Relaxed structures: amorphous SiO2/HfO2 with an oxide layer of 50% Gd and 50% Po

Each slab has the added oxide between SiO2 below and HfO2 above. Learned potentials melted, quenched and relaxed it. DFT then relaxed only its middle, for up to 12 steps.

A slab (Gd4Hf24O110Po4Si24), relaxed in r2SCAN:
166
Lattice="10.5 0 0 0 10.5 0 0 0 30" pbc="T T F"
O 3.506 0.895 5.461
O 6.03 0.002 5.588
O 0.724 1.404 5.611
O 8.492 1.073 5.689
O 3.828 8.836 5.9
Si 4.524 10.298 6.124
Si 2.151 1.126 6.344
Si 7.138 0.727 6.534
Si 9.848 1.529 6.468
O 7.426 4.479 6.517
O 1.508 7.546 6.461
O 4.62 3.964 6.573
O 1.972 4.996 6.67
O 9.909 5.659 6.751
O 9.697 3.078 6.875
Si 2.565 8.672 6.944
O 6.497 2.115 7.104
Si 0.924 6.165 7.135
O 1.912 10.171 7.065
O 2.488 2.455 7.239
Si 6.124 3.7 7.176
Si 3.104 3.962 7.24
Si 8.919 4.444 7.223
O 7.571 10.186 7.717
O 4.598 0.019 7.762
O 9.974 0.565 7.781
O 3.237 8.404 8.418
Si 8.942 10.105 8.599
O 6.092 4.233 8.719
O 3.309 4.565 8.705
O 0.801 6.593 8.704
O 8.658 4.427 8.841
O 9.435 8.549 8.834
Si 4.135 9.627 9.047
Si 7.299 4.269 9.741
Si 10.408 7.493 9.742
O 5.509 9.226 9.805
O 3.252 0.007 10.051
O 8.739 0.267 10.053
Si 3.312 4.927 10.28
O 7.137 2.877 10.587
O 9.648 6.421 10.743
O 3.137 6.543 10.688
O 7.314 5.488 10.81
O 0.795 8.376 10.76
O 2.242 3.904 10.896
O 4.708 4.924 11.238
Si 5.765 9.085 11.396
Si 8.594 10.499 11.618
Si 3.309 0.254 11.657
Si 8.638 5.634 11.733
O 5.658 7.496 11.652
Si 4.391 6.469 11.784
O 3.486 1.817 11.942
O 7.227 9.632 11.876
Si 7.547 2.772 12.133
Si 2.37 2.982 12.249
O 4.654 9.96 12.194
O 8.713 4.003 12.268
Si 0.797 9.026 12.269
O 9.795 9.741 12.334
O 1.985 10.125 12.293
O 8.521 1.454 12.367
O 0.977 2.268 12.531
O 8.607 6.348 13.184
O 6.5 2.607 13.317
O 3.896 6.831 13.27
O 2.855 3.965 13.43
O 0.909 8.157 13.58
O 0.399 5.211 13.839
Gd 9.996 2.817 13.891
Si 9.534 5.873 14.52
O 3.842 1.63 14.796
Po 7.98 8.748 14.817
Si 4.229 7.116 14.851
Hf 5.8 1.679 15
Po 2.082 4.903 15.151
O 5.173 8.378 15.239
O 8.834 4.651 15.303
O 4.855 5.646 15.257
O 9.5 7.262 15.337
O 9.553 9.867 15.367
O 7.001 0.02 15.601
O 2.763 7.156 15.559
O 1.031 3.081 15.65
O 8.98 2.204 15.764
Gd 0.949 8.399 15.762
O 5.953 3.139 16.186
O 2.023 10.233 16.195
O 0.553 5.511 16.494
Po 2.918 1.396 16.607
O 7.507 8.054 16.655
O 4.913 0.622 16.877
Hf 9.986 3.756 16.901
Hf 8.994 0.64 16.971
Po 5.872 5.194 17.002
Hf 5.6 9.088 17.196
O 4.987 7.204 17.706
O 10.334 1.86 17.869
O 4.354 4.229 17.935
O 9.861 9.605 18.032
O 7.599 0.949 18.309
O 7.33 3.934 18.309
Gd 5.815 2.197 18.462
Hf 8.742 7.893 18.563
O 4.021 9.34 18.566
O 0.171 4.104 18.731
O 7.008 9.001 18.761
O 0.245 7.631 19.038
O 3.687 1.969 19.162
O 8.55 6.146 19.438
Hf 4.195 7.391 19.604
O 2.774 5.904 19.741
O 1.574 0.675 19.826
Hf 0.163 2.315 19.845
O 5.487 5.805 19.882
Hf 3.764 4.128 19.953
Hf 0.371 9.559 19.968
Hf 3.69 0.078 20.123
Hf 7.295 4.755 20.11
Gd 0.559 5.718 20.089
Hf 7.519 10.387 20.136
O 5.668 0.638 20.176
O 9.435 0.719 20.256
O 5.62 3.384 20.53
O 8.92 8.735 20.494
O 1.908 3.413 20.582
O 9.001 3.442 20.607
O 2.237 8.736 20.551
O 5.296 8.559 20.687
O 0.289 4.658 22.178
O 3.774 4.659 22.179
O 7.279 4.658 22.174
O 0.288 9.909 22.182
O 3.783 9.907 22.186
O 7.286 9.908 22.188
O 0.288 2.132 22.381
O 3.786 2.131 22.379
O 7.29 2.133 22.376
O 0.282 7.383 22.374
O 3.781 7.382 22.38
O 7.283 7.382 22.371
Hf 2.036 3.249 22.667
Hf 5.536 3.248 22.66
Hf 9.039 3.246 22.663
Hf 2.032 8.5 22.667
Hf 5.533 8.499 22.67
Hf 9.034 8.5 22.666
Hf 0.288 0.66 23.77
Hf 3.787 0.662 23.77
Hf 7.289 0.665 23.77
Hf 0.282 5.913 23.764
Hf 3.779 5.91 23.764
Hf 7.281 5.912 23.759
O 2.033 4.62 24.141
O 5.529 4.619 24.129
O 9.033 4.621 24.13
O 2.035 9.868 24.142
O 5.536 9.869 24.143
O 9.041 9.869 24.14
O 2.039 1.811 24.197
O 5.54 1.812 24.19
O 9.037 1.812 24.197
O 2.028 7.062 24.194
O 5.534 7.059 24.192
O 9.029 7.061 24.191

A slab (Gd4Hf24O110Po4Si24), relaxed in r2SCAN:
166
Lattice="10.5 0 0 0 10.5 0 0 0 29" pbc="T T F"
O 3.889 1.062 5.142
O 4.682 3.587 5.058
O 5.248 6.187 5.135
O 7.399 4.626 5.17
O 4.439 8.883 5.232
O 2.062 2.992 5.495
O 0.279 1.008 5.574
Si 5.783 4.693 5.553
O 9.86 3.636 5.746
Si 3.622 2.554 5.781
O 8.658 9.953 5.831
O 9.553 6.292 5.904
Si 5.192 7.603 5.93
Si 4.602 10.347 5.939
O 6.201 0.14 6.107
Si 0.587 2.57 6.066
Si 8.778 4.847 6.07
O 6.732 8.081 6.207
O 0.325 8.695 6.341
Si 10.162 10.208 6.372
Si 7.301 9.563 6.609
Si 10.303 7.266 6.995
O 5.727 4.439 7.146
O 4.367 7.405 7.3
O 3.867 2.398 7.4
O 4.069 10.345 7.484
O 8.222 4.952 7.617
O 1.017 6.368 7.611
O 0.714 2.523 7.682
O 10.142 0.188 7.926
O 9.318 7.638 8.239
O 7.586 9.566 8.212
Si 6.739 4.906 8.303
Si 4.22 1.172 8.426
Si 10.347 1.604 8.693
O 8.949 2.406 8.831
Si 4.479 6.776 8.774
O 3.244 5.804 8.984
O 5.905 6.067 8.988
O 5.669 1.363 9.073
Si 1.591 5.827 9.075
Si 8.379 8.56 9.221
O 6.839 3.807 9.475
O 1.436 4.251 9.465
O 3.092 1.369 9.592
O 4.543 8.007 9.821
Si 8.095 2.981 10.06
Po 3.291 3.399 10.131
O 7.189 7.87 10.091
O 0.419 1.393 10.199
O 1.227 6.786 10.324
O 9.3 9.236 10.339
Si 6.002 1.154 10.665
Si 5.807 8.434 10.78
O 7.536 1.696 10.885
O 5.929 10.06 10.893
O 8.84 4.002 11.058
O 5.082 1.975 11.682
Si 0.397 1.266 11.829
O 2.696 3.69 11.917
Si 1.005 6.825 11.97
Si 9.396 9.137 11.985
O 5.456 7.933 12.249
O 0.154 5.471 12.273
O 0.169 8.161 12.291
O 9.807 0.183 12.351
Si 9.805 4.138 12.378
O 1.828 0.858 12.465
O 0.05 2.718 12.463
O 8.102 8.628 12.753
O 2.325 6.806 12.904
O 5.948 4.795 13.139
Gd 3.654 5.029 13.432
Po 6.988 3.128 13.596
O 8.806 4.288 13.678
Po 5.444 10.433 13.736
Gd 6.747 7.108 13.793
Si 2.156 0.77 14.071
O 3.462 10.203 14.16
O 4.625 6.634 14.564
O 2.509 2.154 14.765
O 1.01 10.388 14.815
O 5.76 1.59 14.905
O 8.757 1.767 14.894
O 5.81 9.016 15.03
Gd 2.763 8.049 15.073
O 0.488 4.383 15.347
O 7.09 3.79 15.497
O 3.62 4.512 15.529
O 8.462 9.365 15.605
Hf 9.764 0.286 15.735
Hf 9.301 3.514 15.906
O 1.029 7.533 15.975
O 6.815 6.828 16.065
Hf 2.019 3.526 16.244
Hf 5.133 5.689 16.369
O 0.303 2.115 16.594
Hf 7.082 8.708 16.834
Hf 6.434 2.191 16.949
O 3.962 7.305 16.944
O 6.358 0.19 17.351
O 5.404 3.886 17.389
O 8.247 2.497 17.495
O 9.305 4.794 17.546
Gd 0.16 6.596 17.628
O 1.807 5.015 17.74
O 9.813 0.017 17.766
O 2.201 10.109 17.918
O 2.522 2.569 18.058
O 8.469 8.129 18.149
Hf 1.008 1.136 18.297
O 5.428 6.064 18.463
Si 4.555 7.428 18.48
O 5.603 8.665 18.497
O 5.856 2.129 19.035
Hf 5.717 0.096 19.334
O 0.445 8.067 19.284
Po 9.136 3.778 19.414
Hf 1.987 4.027 19.447
Hf 5.592 4.173 19.428
Hf 9.336 9.35 19.431
O 3.379 7.532 19.53
O 0.492 2.605 19.604
Hf 2.176 9.093 19.606
O 0.237 5.138 19.946
O 3.805 4.7 20.033
O 7.375 4.923 20
O 7.566 10.369 20.019
O 0.531 10.498 20.035
O 3.854 10.425 20.058
O 2.138 3.914 21.672
O 5.637 3.914 21.672
O 9.132 3.916 21.674
O 2.148 9.164 21.668
O 5.649 9.164 21.673
O 9.143 9.166 21.669
O 2.141 1.193 21.862
O 5.642 1.192 21.869
O 9.141 1.196 21.866
O 2.142 6.442 21.866
O 5.644 6.443 21.868
O 9.143 6.443 21.867
Hf 0.391 0.081 22.148
Hf 3.891 0.079 22.152
Hf 7.392 0.079 22.155
Hf 0.391 5.33 22.155
Hf 3.892 5.33 22.153
Hf 7.391 5.328 22.156
Hf 2.138 2.665 23.255
Hf 5.638 2.667 23.257
Hf 9.138 2.666 23.259
Hf 2.145 7.917 23.254
Hf 5.646 7.916 23.259
Hf 9.145 7.917 23.256
O 0.384 3.961 23.629
O 3.887 3.964 23.63
O 7.381 3.961 23.633
O 0.394 9.212 23.621
O 3.896 9.215 23.629
O 7.397 9.213 23.631
O 0.39 1.518 23.679
O 3.886 1.521 23.678
O 7.39 1.519 23.683
O 0.395 6.77 23.682
O 3.893 6.773 23.678
O 7.396 6.769 23.683

A slab (Gd4Hf24O110Po4Si24), relaxed in r2SCAN:
166
Lattice="10.5 0 0 0 10.5 0 0 0 29" pbc="T T F"
O 6.951 3.549 5.125
O 6.337 0.711 5.195
O 4.456 2.57 5.496
O 8.089 6.135 5.451
O 9.718 8.455 5.508
Si 6.037 2.273 5.636
O 7.079 8.586 5.677
O 1.895 8.942 5.659
O 0.237 0.528 5.802
Si 8.378 7.651 6.043
O 2.039 2.406 6.132
Si 7.242 4.876 6.097
Si 0.393 9.435 6.101
Si 6.135 9.835 6.116
O 3.613 6.975 6.186
O 4.548 9.423 6.166
O 5.799 5.492 6.491
Si 3.227 8.515 6.514
O 9.952 2.892 6.623
Si 0.662 1.818 6.708
Si 3.451 2.865 6.751
O 3.433 4.455 7.033
Si 4.321 5.8 7.057
O 6.229 2.314 7.234
O 8.01 4.345 7.442
O 8.595 7.397 7.63
O 6.647 10.227 7.614
O 0.296 9.447 7.714
Si 8.977 3.139 7.906
O 2.76 8.645 8.088
Si 6.831 1.205 8.235
O 3.767 2.085 8.168
O 0.946 1.65 8.319
O 8.358 1.677 8.337
O 4.397 6.359 8.553
Si 1.286 8.733 8.775
O 0.512 7.299 8.952
Si 9.362 7.432 9.082
O 9.832 3.4 9.257
O 5.957 1.419 9.581
Si 4.344 1.79 9.648
Si 0.24 2.117 9.711
O 9.162 8.863 9.895
O 8.744 6.248 9.962
Si 4.746 6.851 10.078
O 1.224 9.563 10.132
O 3.735 0.511 10.428
O 4.452 8.416 10.42
O 9.943 0.919 10.529
O 4.225 3.174 10.495
O 6.267 6.543 10.54
Si 10.218 9.799 10.744
O 1.318 2.671 10.768
O 7.367 4.105 10.822
O 3.707 5.897 10.893
Si 7.608 5.705 10.989
Si 4.128 9.711 11.371
Si 3.952 4.444 11.514
O 0.117 4.913 11.824
Si 1.1 3.69 12.026
Po 6.472 2.819 12.236
O 10.218 9.451 12.288
O 5.393 10.186 12.29
O 2.65 4.069 12.392
O 5.274 4.495 12.432
O 2.902 9.363 12.354
O 8.146 5.975 12.54
O 7.9 10.148 13.011
O 8.209 2.925 13.194
O 0.392 2.973 13.321
Hf 9.462 4.669 13.548
Gd 9.67 0.972 13.56
Gd 9.027 8.048 13.581
Si 6.408 9.838 13.555
O 6.388 8.15 13.69
Si 2.49 9.577 13.921
O 1.253 0.17 14.088
O 5.54 2.734 14.258
O 10.431 6.287 14.267
Po 3.456 2.41 14.434
O 2.136 8.15 14.611
O 3.651 10.399 14.674
O 6.252 0.015 14.976
Si 6.329 7.37 15.145
O 2.741 4.165 15.216
O 5.79 5.859 15.307
O 9.759 9.264 15.32
O 8.883 4.251 15.436
Hf 1.479 6.501 15.593
O 7.905 7.466 15.591
O 9.913 1.523 15.714
Gd 6.523 3.782 16.168
O 5.319 8.104 16.194
O 3.789 2.05 16.333
Po 0.655 10.478 16.316
Gd 4.766 10.378 16.627
O 0.783 4.907 16.793
Hf 9.867 3.339 16.998
O 2.955 6.156 17.017
O 0.449 7.46 16.983
Hf 8.947 8.2 17.206
O 1.297 2.341 17.318
O 8.021 2.624 17.258
Hf 2.838 3.897 17.34
O 4.775 4.383 17.433
Hf 4.913 6.425 17.355
O 2.7 9.553 17.455
O 6.061 1.402 17.808
O 6.85 5.749 17.757
O 9.67 10.014 17.775
O 7.273 9.303 17.905
Hf 8.095 0.863 18.265
O 9.537 4.569 18.69
Hf 0.601 6.063 18.654
O 9.776 1.85 18.817
O 9.247 7.027 18.783
O 4.615 7.829 18.84
O 3.539 2.518 18.943
O 1.81 4.456 19.125
Hf 2.883 9.047 19.28
Po 1.253 2.116 19.43
Hf 7.812 5.415 19.392
O 4.574 10.362 19.448
Hf 5.298 1.939 19.538
Hf 6.149 8.967 19.576
O 1.761 7.394 19.762
O 6.817 3.668 19.933
O 1.774 0.141 19.964
O 7.093 0.389 19.994
O 7.008 7.229 20.07
O 0.386 2.005 21.64
O 5.635 2.006 21.646
O 0.386 5.506 21.641
O 5.635 5.505 21.647
O 0.387 9.005 21.642
O 5.636 9.004 21.646
O 2.913 2 21.841
O 8.161 2.001 21.842
O 2.913 5.501 21.84
O 8.162 5.501 21.841
O 2.915 9.001 21.838
O 8.164 9 21.842
Hf 7.051 0.249 22.131
Hf 1.801 0.25 22.125
Hf 1.801 3.75 22.125
Hf 7.05 3.751 22.13
Hf 1.801 7.25 22.124
Hf 7.05 7.25 22.13
Hf 4.386 1.999 23.231
Hf 9.639 2 23.225
Hf 4.385 5.5 23.23
Hf 9.637 5.5 23.227
Hf 4.386 8.999 23.229
Hf 9.639 8.998 23.228
O 0.433 0.254 23.598
O 5.682 0.252 23.603
O 0.433 3.752 23.597
O 5.682 3.752 23.604
O 0.434 7.253 23.599
O 5.681 7.253 23.604
O 3.241 0.25 23.653
O 8.493 0.25 23.654
O 3.241 3.751 23.652
O 8.493 3.751 23.652
O 3.24 7.25 23.651
O 8.493 7.249 23.655

A slab (Gd4Hf24O110Po4Si24), relaxed in r2SCAN:
166
Lattice="10.5 0 0 0 10.5 0 0 0 29" pbc="T T F"
O 7.549 8.555 5.028
O 9.002 6.321 5.209
O 10.416 8.448 5.165
O 5.518 10.246 5.372
O 6.22 2.295 5.56
Si 8.935 7.883 5.569
O 3.552 1.296 5.67
O 8.865 1.651 5.753
O 2.024 6.709 5.822
O 2.268 9.375 5.781
O 0.997 1.225 5.898
Si 5.123 1.172 6.05
O 8.237 4.099 6.019
O 0.493 4.634 5.968
Si 1.264 8.144 6.069
Si 6.49 9.203 6.107
Si 9.44 5.14 6.238
Si 2.34 0.419 6.304
Si 7.66 2.62 6.272
Si 10.136 1.412 6.723
Si 1.809 5.321 6.688
O 3.163 4.462 6.99
O 5.609 8.139 6.963
O 8.773 8.165 7.178
O 7.305 10.165 7.155
O 9.89 0.076 7.601
O 0.75 8.021 7.618
O 5.156 1.197 7.688
O 9.471 5.821 7.715
O 10.246 2.674 7.751
O 2.434 0.303 7.914
O 7.465 2.416 7.876
Si 8.641 9.618 7.88
O 1.423 5.681 8.241
O 5.323 3.706 8.388
Si 4.047 4.688 8.383
O 4.529 6.225 8.394
Si 0.167 6.698 8.414
Si 5.025 7.752 8.438
Si 6.013 2.256 8.585
O 3.753 8.69 8.855
Si 2.885 9.993 9.226
Si 10.271 2.893 9.421
O 6.251 7.839 9.477
O 8.299 9.504 9.456
O 1.339 3.138 9.716
O 9.309 4.083 9.903
O 3.501 4.445 9.878
O 10.111 7.018 9.867
O 3.838 0.428 10.138
O 6.054 1.832 10.135
O 1.581 9.566 10.057
O 9.963 1.641 10.44
Si 7.172 8.819 10.414
Po 8.442 5.902 10.594
Si 2.254 3.927 10.77
Si 5.197 0.683 10.954
O 6.153 9.898 11.056
O 1.507 5.25 11.294
O 7.825 7.847 11.509
Si 1.156 9.359 11.61
O 2.853 3.005 11.941
O 1.057 7.804 11.936
O 10.212 10.037 11.912
Si 9.899 1.122 11.976
O 7.091 4.939 12.076
O 9.639 5.822 12.29
Si 0.767 6.266 12.281
O 4.769 1.339 12.366
Po 5.383 3.718 12.369
O 2.253 10.125 12.517
O 8.438 1.422 12.552
O 0.491 1.737 13.102
Hf 2.874 1.321 13.249
O 6.692 2.826 13.713
O 1.334 6.082 13.758
Si 7.447 1.339 13.869
O 6.616 10.498 13.872
O 4.684 4.531 13.985
Gd 8.285 4.639 14.01
Po 7.05 8.353 14.293
O 2.185 2.746 14.617
Si 0.559 2.485 14.676
O 10.143 3.782 14.687
O 3.657 0.531 14.897
O 7.753 6.466 14.862
O 8.278 1.578 15.224
O 8.757 9.075 15.171
Po 0.759 6.872 15.594
O 5.553 8.564 15.695
O 0.388 1.357 15.844
Gd 3.602 3.995 15.934
O 2.055 8.396 15.941
O 1.936 5.395 16.178
Hf 3.786 9.624 16.204
Hf 9.178 0.154 16.287
O 5.166 3.79 17.62
O 2.61 3.082 17.707
O 2.456 10.307 17.727
O 7.932 10.316 17.694
O 10.468 7.027 17.821
O 4.902 10.121 17.751
O 10.443 10.305 17.949
O 10.437 3.107 18.049
O 5.096 6.743 18.033
O 7.743 6.703 17.951
Gd 6.535 8.584 18.113
Hf 1.271 1.548 18.248
O 2.434 6.97 18.251
Gd 1.332 4.976 18.367
Hf 6.373 5.231 18.36
Hf 1.365 8.621 18.471
O 8.036 4.741 19.378
Hf 9.138 6.811 19.447
Hf 4.049 3.203 19.46
O 2.744 1.566 19.642
O 8.096 1.594 19.627
Hf 9.204 3.174 19.643
Hf 3.872 6.895 19.618
Hf 4.012 10.417 19.575
Hf 9.048 10.363 19.568
O 2.987 4.931 19.734
O 8.104 8.576 19.721
O 2.773 8.775 19.861
O 0.146 1.435 19.993
O 5.215 1.581 20.014
O 5.42 5.05 20.049
O 10.447 5.148 20.041
O 0.078 8.515 19.992
O 5.272 8.598 20.005
O 4.155 3.311 21.671
O 9.407 3.314 21.661
O 4.156 6.808 21.67
O 9.408 6.807 21.66
O 4.16 10.308 21.669
O 9.411 10.306 21.66
O 1.435 3.303 21.863
O 6.682 3.307 21.866
O 1.435 6.802 21.865
O 6.684 6.806 21.866
O 1.437 10.303 21.86
O 6.685 10.306 21.861
Hf 0.325 1.552 22.145
Hf 0.321 5.053 22.148
Hf 0.325 8.552 22.145
Hf 5.572 1.555 22.154
Hf 5.57 5.057 22.156
Hf 5.573 8.556 22.154
Hf 8.16 3.306 23.248
Hf 8.161 6.804 23.249
Hf 8.161 10.304 23.246
Hf 2.905 3.302 23.255
Hf 2.907 6.802 23.255
Hf 2.907 10.302 23.252
O 4.203 1.556 23.626
O 9.455 1.558 23.615
O 4.2 5.057 23.629
O 9.453 5.058 23.622
O 4.202 8.555 23.626
O 9.455 8.554 23.617
O 1.76 1.551 23.676
O 7.015 1.555 23.676
O 1.759 5.05 23.678
O 7.013 5.056 23.679
O 1.76 8.554 23.676
O 7.014 8.557 23.677

A slab (Gd4Hf24O110Po4Si24), relaxed in r2SCAN:
166
Lattice="10.5 0 0 0 10.5 0 0 0 29" pbc="T T F"
O 5.884 4.93 5.022
O 6.747 2.186 5.109
O 7.482 9.965 5.175
O 4.007 6.961 5.307
O 6.456 7.503 5.321
O 4.28 2.982 5.471
O 2.08 8.963 5.515
O 2.395 1.121 5.591
O 1.597 6.34 5.644
Si 5.82 3.424 5.678
O 1.711 3.65 5.675
Si 5.43 6.338 5.75
Si 7.099 0.85 5.975
Si 2.645 7.499 5.997
O 8.898 7.745 6.033
Si 7.484 8.54 5.987
Si 2.865 2.581 6.112
O 9.919 5.189 6.094
Si 1.023 4.974 6.286
Si 1.762 10.338 6.345
O 0.201 0.15 6.675
O 5.765 0.5 6.875
Si 9.241 6.435 6.923
O 8.332 1.097 6.995
O 6.34 3.605 7.219
O 5.428 6.012 7.365
O 7.07 8.876 7.535
O 7.943 5.783 7.615
O 2.886 7.628 7.601
O 3.097 2.569 7.711
Si 9.657 0.679 7.805
O 2.472 10.2 7.789
O 1.308 4.886 7.888
Si 6.574 5.019 8.002
O 10.321 6.966 8.045
Si 6.027 9.979 8.125
Si 3.154 8.936 8.523
O 10.076 2.051 8.6
Si 2.445 3.861 8.606
O 4.735 9.194 8.653
O 3.585 4.846 9.14
O 9.578 10.297 9.165
O 6.695 0.314 9.323
O 6.696 4.41 9.578
Si 9.924 6.301 9.56
O 9.853 4.57 9.742
Si 10.497 3.059 9.761
O 1.614 3.207 9.834
O 2.484 8.817 9.969
O 8.574 6.814 10.225
O 5.209 6.571 10.388
O 0.719 6.683 10.447
Si 4.139 5.413 10.571
Si 9.775 0.442 10.694
Si 6.826 0.453 10.947
O 10.053 2.079 10.998
Si 6.284 3.691 11.032
O 6.523 2.086 11.181
O 4.725 4.039 11.261
O 0.494 10.099 11.293
O 8.374 0.209 11.422
Si 1.971 9.469 11.353
Gd 6.782 7.572 11.451
O 2.947 5.864 11.561
O 6.085 9.71 11.619
O 3.026 0.107 11.793
Si 1.569 6.63 11.801
O 1.884 8.149 12.338
O 6.993 4.466 12.381
Po 9.459 4.937 12.598
O 0.774 5.816 12.953
O 8.609 6.718 12.984
O 5.811 6.693 13.352
Po 3.244 1.04 13.577
Si 6.261 5.199 13.837
O 1.554 0.28 14.138
O 4.321 10.028 14.231
O 9.689 3.877 14.286
O 5.075 4.181 14.276
O 9.657 8.954 14.436
Po 3.339 7.66 14.722
Hf 8.316 7.579 14.873
O 7.395 5.464 15
O 1.673 3.24 15.112
Si 0.103 3.058 15.401
O 2.961 5.818 15.419
O 10.106 1.482 15.523
Hf 0.334 9.991 15.528
O 7.18 1.335 15.639
Hf 3.626 3.901 15.618
O 1.823 8.55 15.846
O 7.133 8.771 15.858
Gd 5.628 10.417 16.027
O 3.863 1.79 16.126
O 4.322 8.24 16.324
O 9.145 7.174 16.561
O 9.895 3.51 16.824
Hf 8.47 1.564 17.014
O 9.493 10.067 17.135
O 4.593 4.503 17.185
Gd 8.255 5.132 17.262
O 1.683 10.48 17.525
O 7.322 3.151 17.844
Hf 2.85 8.57 17.805
Hf 8.063 8.589 17.811
O 7.086 0.002 17.943
O 2.302 3.453 17.877
O 1.758 6.798 17.888
O 6.967 6.872 17.912
Hf 3.073 1.549 18.006
O 4.249 10.145 18.2
Hf 3.206 5.345 18.429
O 4.112 7.249 18.74
O 9.634 1.647 18.882
O 9.798 5.389 18.906
O 4.657 1.921 19.137
Gd 0.395 3.479 19.172
O 9.558 8.302 19.177
Po 0.275 10.451 19.246
Hf 6.06 3.399 19.403
Hf 0.464 6.872 19.441
Hf 5.828 0.104 19.48
Hf 5.856 6.709 19.515
O 4.654 4.956 19.723
O 1.792 1.48 19.761
O 1.827 8.649 19.767
O 6.728 8.681 19.801
O 7.139 5.096 19.927
O 6.99 1.651 20.035
O 1.811 5.212 19.955
O 0.609 3.38 21.57
O 5.86 3.38 21.564
O 0.612 6.879 21.559
O 5.862 6.88 21.557
O 0.613 10.393 21.56
O 5.864 10.39 21.562
O 3.134 6.877 21.748
O 3.134 3.379 21.764
O 8.385 3.383 21.767
O 8.385 6.884 21.755
O 3.138 10.383 21.751
O 8.388 10.386 21.758
Hf 2.018 1.63 22.05
Hf 2.017 5.127 22.049
Hf 7.27 5.133 22.046
Hf 2.022 8.631 22.037
Hf 7.272 8.635 22.045
Hf 7.27 1.634 22.052
Hf 4.605 3.378 23.147
Hf 4.602 6.877 23.136
Hf 9.854 6.883 23.142
Hf 4.604 10.38 23.141
Hf 9.857 10.384 23.145
Hf 9.853 3.382 23.153
O 0.646 1.63 23.524
O 5.894 1.632 23.521
O 0.644 5.135 23.521
O 5.893 5.131 23.513
O 0.645 8.635 23.504
O 5.893 8.631 23.509
O 3.454 1.626 23.576
O 8.706 1.633 23.58
O 3.455 5.133 23.573
O 8.704 5.138 23.575
O 3.455 8.628 23.562
O 8.706 8.633 23.573
